Relaxed point defects in Ta2Nb3C4 (C2/m)

Each is one defect in a periodic cell, named by the atoms that it adds and removes. Nearby atoms may have rearranged, and its site needn't be the most stable one. Unless it was free, the lattice is the bulk crystal's, which may come from another functional.

Fe in place of one Nb atom (C32FeNb23Ta16, net moment 3.5 μB), relaxed in r2SCAN:
72
Lattice="3.8623 -6.3279 -6.6836 -3.8623 -6.3279 6.6836 -2.698 0 -13.3721" pbc="T T T"
Fe 0.224 -6.328 -14.627
C -1.242 -7.898 -14.061
C -1.242 -4.758 -14.061
Nb -2.705 -9.505 -13.357
Nb -2.683 -6.328 -13.385
Nb -2.705 -3.151 -13.357
C 1.072 -6.328 -12.704
Nb -0.378 -7.899 -12.088
Nb -0.378 -4.757 -12.088
C -1.806 -9.494 -11.324
C -1.798 -6.328 -11.333
C -1.806 -3.162 -11.324
Ta -3.125 -7.909 -10.762
Ta -3.125 -4.747 -10.762
Ta -3.131 -11.069 -10.738
Ta 2.094 -6.328 -10.746
Ta -3.131 -1.587 -10.738
Ta -0.907 -9.48 -9.311
Ta -0.917 -6.328 -9.31
Ta -0.907 -3.176 -9.311
C -2.27 -11.073 -8.731
C -2.24 -7.909 -8.739
C 2.969 -6.328 -8.728
C -2.24 -4.747 -8.739
C -2.27 -1.582 -8.731
Nb -3.661 -9.487 -7.999
Nb 1.551 -7.908 -7.988
Nb -3.661 -6.328 -7.993
Nb 1.551 -4.748 -7.988
Nb -3.661 -3.169 -7.999
C 0.088 -9.495 -7.362
C -5.121 -7.911 -7.351
C 0.091 -6.328 -7.356
C -5.121 -4.745 -7.351
C 0.088 -3.161 -7.362
Nb -1.369 -11.082 -6.686
Nb -1.349 -7.91 -6.693
Nb -6.557 -6.328 -6.688
Nb -1.349 -4.746 -6.693
Nb -1.369 -1.574 -6.686
C -2.793 -9.491 -6.017
C 2.418 -7.91 -6.01
C -2.791 -6.328 -6.015
C 2.418 -4.746 -6.01
C -2.793 -3.165 -6.017
Nb 0.955 -9.494 -5.383
Nb -4.25 -7.909 -5.377
Nb 0.968 -6.328 -5.369
Nb -4.25 -4.747 -5.377
Nb 0.955 -3.162 -5.383
C -0.455 -11.075 -4.637
C -0.454 -7.911 -4.639
C -5.675 -6.328 -4.63
C -0.454 -4.745 -4.639
C -0.455 -1.58 -4.637
Ta -1.779 -9.492 -4.07
Ta -1.77 -6.328 -4.068
Ta -1.779 -3.164 -4.07
Ta 0.43 -11.072 -2.616
Ta 0.446 -7.912 -2.6
Ta -4.825 -6.328 -2.6
Ta 0.446 -4.744 -2.6
Ta 0.43 -1.584 -2.616
C -0.889 -6.328 -2.051
C -0.888 -9.489 -2.048
C -0.888 -3.167 -2.048
Nb -2.309 -7.911 -1.312
Nb -2.309 -4.745 -1.312
C -3.777 -6.328 -0.677
C -1.44 -7.909 0.665
C -1.44 -4.747 0.665
Nb -2.896 -6.328 1.297

Fe in place of one C atom (C31FeNb24Ta16), relaxed in r2SCAN:
72
Lattice="3.8623 -6.3279 -6.6836 -3.8623 -6.3279 6.6836 -2.698 0 -13.3721" pbc="T T T"
Nb 0.21 -6.328 -14.69
C -1.249 -7.9 -14.024
C -1.249 -4.756 -14.024
Nb -2.7 -6.328 -13.361
C 1.077 -6.328 -12.703
Nb -0.379 -7.873 -12.059
Nb -0.379 -4.783 -12.059
C -1.841 -9.468 -11.322
C -1.814 -6.328 -11.319
C -1.841 -3.188 -11.322
Ta -3.157 -11.07 -10.751
Ta -3.148 -7.896 -10.757
Ta 2.094 -6.328 -10.758
Ta -3.148 -4.76 -10.757
Ta -3.157 -1.586 -10.751
Ta -0.92 -9.501 -9.324
Ta -0.941 -6.328 -9.291
Ta -0.92 -3.155 -9.324
C -2.235 -11.078 -8.741
C -2.251 -7.91 -8.727
C 2.961 -6.328 -8.74
C -2.251 -4.746 -8.727
C -2.235 -1.578 -8.741
Nb -3.732 -6.328 -8.13
Nb -3.66 -9.485 -7.99
Nb 1.557 -7.912 -7.994
Nb 1.557 -4.744 -7.994
Nb -3.66 -3.171 -7.99
C 0.09 -9.488 -7.366
C -5.142 -7.935 -7.357
C 0.106 -6.328 -7.371
C -5.142 -4.721 -7.357
C 0.09 -3.168 -7.366
Nb -1.353 -11.075 -6.693
Nb -1.324 -7.92 -6.697
Nb -6.542 -6.328 -6.684
Nb -1.324 -4.736 -6.697
Nb -1.353 -1.581 -6.693
C -2.79 -9.528 -6.02
C 2.421 -7.912 -6.019
C 2.421 -4.744 -6.019
C -2.79 -3.128 -6.02
Fe -2.902 -6.328 -5.85
Nb 0.973 -9.513 -5.388
Nb -4.281 -8.042 -5.363
Nb 0.963 -6.328 -5.395
Nb -4.281 -4.614 -5.363
Nb 0.973 -3.143 -5.388
C -0.458 -11.073 -4.647
C -0.404 -7.92 -4.621
C -5.695 -6.328 -4.643
C -0.404 -4.736 -4.621
C -0.458 -1.583 -4.647
Ta -1.764 -9.476 -4.077
Ta -1.764 -3.18 -4.077
Ta -1.664 -6.328 -3.951
Ta -4.776 -6.328 -2.659
Ta 0.421 -11.069 -2.624
Ta 0.479 -7.935 -2.606
Ta 0.479 -4.721 -2.606
Ta 0.421 -1.587 -2.624
C -0.892 -9.49 -2.053
C -0.892 -3.166 -2.053
C -0.823 -6.328 -2.008
Nb -2.3 -7.899 -1.318
Nb -2.3 -4.757 -1.318
C -3.763 -6.328 -0.688
Nb -0.024 -9.475 -0.007
Nb -0.024 -3.181 -0.007
C -1.444 -7.898 0.669
C -1.444 -4.758 0.669
Nb -2.906 -6.328 1.281

Ni in place of one Ta atom (C32Nb24NiTa15), relaxed in r2SCAN:
72
Lattice="3.8623 -6.3279 -6.6836 -3.8623 -6.3279 6.6836 -2.698 0 -13.3721" pbc="T T T"
Nb 0.226 -6.328 -14.693
C -1.249 -7.909 -14.048
C -1.249 -4.747 -14.048
Nb -2.691 -6.328 -13.381
C 1.086 -6.328 -12.711
Nb -0.38 -7.91 -12.074
Nb -0.38 -4.746 -12.074
C -1.79 -9.504 -11.316
C -1.8 -6.328 -11.325
C -1.79 -3.152 -11.316
Ta -3.125 -7.911 -10.759
Ta 2.088 -6.328 -10.757
Ta -3.125 -4.745 -10.759
Ta -3.105 -11.1 -10.736
Ta -3.105 -1.556 -10.736
Ta -0.952 -9.506 -9.294
Ta -0.931 -6.328 -9.304
Ta -0.952 -3.15 -9.294
C -2.249 -11.057 -8.727
C -2.248 -7.906 -8.735
C 2.966 -6.328 -8.73
C -2.248 -4.75 -8.735
C -2.249 -1.599 -8.727
Nb -3.687 -9.465 -7.97
Nb 1.548 -7.911 -7.998
Nb -3.655 -6.328 -7.984
Nb 1.548 -4.744 -7.998
Nb -3.687 -3.191 -7.97
C 0.097 -9.505 -7.366
C 0.098 -6.328 -7.362
C 0.097 -3.151 -7.366
C -5.117 -7.908 -7.346
C -5.117 -4.748 -7.346
Nb -1.33 -11.095 -6.71
Nb -1.341 -7.915 -6.695
Nb 3.851 -6.328 -6.72
Nb -1.341 -4.741 -6.695
Nb -1.33 -1.561 -6.71
C -2.789 -9.494 -6.018
C 2.428 -7.906 -6.011
C -2.786 -6.328 -5.994
C 2.428 -4.75 -6.011
C -2.789 -3.162 -6.018
Nb 0.966 -9.491 -5.379
Nb -4.258 -7.896 -5.377
Nb 0.981 -6.328 -5.385
Nb -4.258 -4.76 -5.377
Nb 0.966 -3.165 -5.379
C -0.446 -11.079 -4.649
C -0.439 -7.911 -4.646
C -5.617 -6.328 -4.606
C -0.439 -4.745 -4.646
C -0.446 -1.577 -4.649
Ta -1.774 -9.489 -4.076
Ta -1.724 -6.328 -4.093
Ta -1.774 -3.167 -4.076
Ta 0.431 -11.077 -2.621
Ta 0.424 -7.916 -2.609
Ni -4.996 -6.328 -2.633
Ta 0.424 -4.74 -2.609
Ta 0.431 -1.579 -2.621
C -0.911 -6.328 -2.057
C -0.895 -9.492 -2.048
C -0.895 -3.164 -2.048
Nb -2.328 -7.883 -1.286
Nb -2.328 -4.772 -1.286
C -3.764 -6.328 -0.7
Nb -0.008 -9.496 0.014
Nb -0.008 -3.16 0.014
C -1.443 -7.909 0.661
C -1.443 -4.747 0.661
Nb -2.869 -6.328 1.373

Ni in place of one Nb atom (C32Nb23NiTa16), relaxed in r2SCAN:
72
Lattice="3.8623 -6.3279 -6.6836 -3.8623 -6.3279 6.6836 -2.698 0 -13.3721" pbc="T T T"
Ni 0.299 -5.882 -14.532
C -1.259 -7.931 -14.068
C -1.253 -4.742 -14.059
Nb -2.676 -6.332 -13.392
C 1.078 -6.328 -12.694
Nb -0.373 -7.894 -12.125
Nb -0.378 -4.759 -12.088
C -1.803 -9.497 -11.327
C -1.79 -6.333 -11.34
C -1.797 -3.172 -11.332
Ta -3.119 -7.911 -10.767
Ta -3.121 -4.753 -10.767
Ta -3.127 -11.075 -10.733
Ta 2.102 -6.33 -10.743
Ta -3.115 -1.606 -10.722
Ta -0.906 -9.476 -9.314
Ta -0.911 -6.332 -9.318
Ta -0.877 -3.209 -9.321
C -2.236 -11.054 -8.749
C -2.239 -7.909 -8.741
C 2.974 -6.332 -8.725
C -2.231 -4.753 -8.744
C -2.257 -1.632 -8.745
Nb -3.678 -9.461 -7.995
Nb 1.551 -7.905 -7.989
Nb -3.659 -6.311 -7.995
Nb 1.558 -4.758 -7.979
Nb -3.659 -3.188 -8.008
C 0.089 -9.499 -7.359
C 0.094 -6.332 -7.354
C 0.089 -3.166 -7.362
C -5.116 -7.911 -7.349
C -5.124 -4.751 -7.347
Nb -1.353 -11.079 -6.679
Nb -1.346 -7.91 -6.694
Nb -6.546 -6.334 -6.688
Nb -1.342 -4.752 -6.696
Nb -1.383 -1.58 -6.697
C -2.788 -9.485 -6.016
C 2.42 -7.915 -6.009
C -2.788 -6.329 -6.016
C 2.414 -4.757 -6.001
C -2.793 -3.171 -6.025
Nb 0.966 -9.49 -5.373
Nb -4.245 -7.909 -5.372
Nb 0.973 -6.335 -5.358
Nb -4.248 -4.749 -5.374
Nb 0.95 -3.166 -5.384
C -0.451 -11.078 -4.639
C -0.452 -7.913 -4.637
C -5.677 -6.336 -4.624
C -0.454 -4.748 -4.639
C -0.455 -1.58 -4.637
Ta -1.778 -9.494 -4.068
Ta -1.769 -6.331 -4.065
Ta -1.781 -3.164 -4.07
Ta 0.429 -11.077 -2.619
Ta 0.445 -7.928 -2.584
Ta -4.844 -6.347 -2.586
Ta 0.441 -4.741 -2.598
Ta 0.431 -1.587 -2.621
C -0.889 -6.333 -2.051
C -0.89 -9.497 -2.045
C -0.887 -3.166 -2.049
Nb -2.307 -7.917 -1.308
Nb -2.303 -4.746 -1.308
C -3.777 -6.332 -0.677
Nb -0.014 -9.526 0.024
Nb -0.01 -3.146 0.018
C -1.44 -7.914 0.667
C -1.441 -4.751 0.667
Nb -2.892 -6.332 1.295

Ni in place of one C atom (C31Nb24NiTa16), relaxed in r2SCAN:
72
Lattice="3.8623 -6.3279 -6.6836 -3.8623 -6.3279 6.6836 -2.698 0 -13.3721" pbc="T T T"
Nb 0.211 -6.328 -14.685
C -1.248 -7.907 -14.025
C -1.248 -4.749 -14.025
Nb -2.696 -6.328 -13.364
C 1.073 -6.328 -12.696
Nb -0.379 -7.891 -12.062
Nb -0.379 -4.765 -12.062
C -1.84 -9.479 -11.322
C -1.812 -6.328 -11.324
C -1.84 -3.177 -11.322
Ta -3.14 -7.9 -10.757
Ta 2.09 -6.328 -10.756
Ta -3.14 -4.756 -10.757
Ta -3.17 -11.081 -10.745
Ta -3.17 -1.575 -10.745
Ta -0.924 -9.51 -9.323
Ta -0.939 -6.328 -9.296
Ta -0.924 -3.146 -9.323
C -2.243 -11.075 -8.736
C -2.245 -7.911 -8.731
C 2.962 -6.328 -8.74
C -2.245 -4.745 -8.731
C -2.243 -1.581 -8.736
Nb -3.754 -6.328 -8.179
Nb -3.66 -9.477 -7.98
Nb 1.555 -7.911 -7.992
Nb 1.555 -4.744 -7.992
Nb -3.66 -3.178 -7.98
C 0.099 -9.498 -7.364
C 0.107 -6.328 -7.376
C 0.099 -3.158 -7.364
C -5.132 -7.923 -7.349
C -5.132 -4.733 -7.349
Nb -1.358 -11.075 -6.682
Nb -1.277 -7.965 -6.728
Nb -6.532 -6.328 -6.684
Nb -1.277 -4.691 -6.728
Nb -1.358 -1.581 -6.682
C -2.79 -9.508 -6.018
C 2.418 -7.909 -6.02
C 2.418 -4.747 -6.02
C -2.79 -3.148 -6.018
Ni -2.839 -6.328 -5.922
Nb 0.975 -9.511 -5.373
Nb 0.953 -6.328 -5.395
Nb 0.975 -3.145 -5.373
Nb -4.311 -8.027 -5.345
Nb -4.311 -4.629 -5.345
C -0.462 -11.071 -4.643
C -0.424 -7.91 -4.626
C -5.674 -6.328 -4.646
C -0.424 -4.745 -4.626
C -0.462 -1.585 -4.643
Ta -1.772 -9.468 -4.074
Ta -1.772 -3.188 -4.074
Ta -1.673 -6.328 -3.927
Ta 0.417 -11.068 -2.628
Ta 0.48 -7.939 -2.607
Ta -4.78 -6.328 -2.641
Ta 0.48 -4.717 -2.607
Ta 0.417 -1.587 -2.628
C -0.89 -9.489 -2.05
C -0.83 -6.328 -2.009
C -0.89 -3.167 -2.05
Nb -2.308 -7.906 -1.317
Nb -2.308 -4.75 -1.317
C -3.765 -6.328 -0.68
Nb -0.022 -9.479 -0.009
Nb -0.022 -3.177 -0.009
C -1.444 -7.899 0.667
C -1.444 -4.757 0.667
Nb -2.903 -6.328 1.286
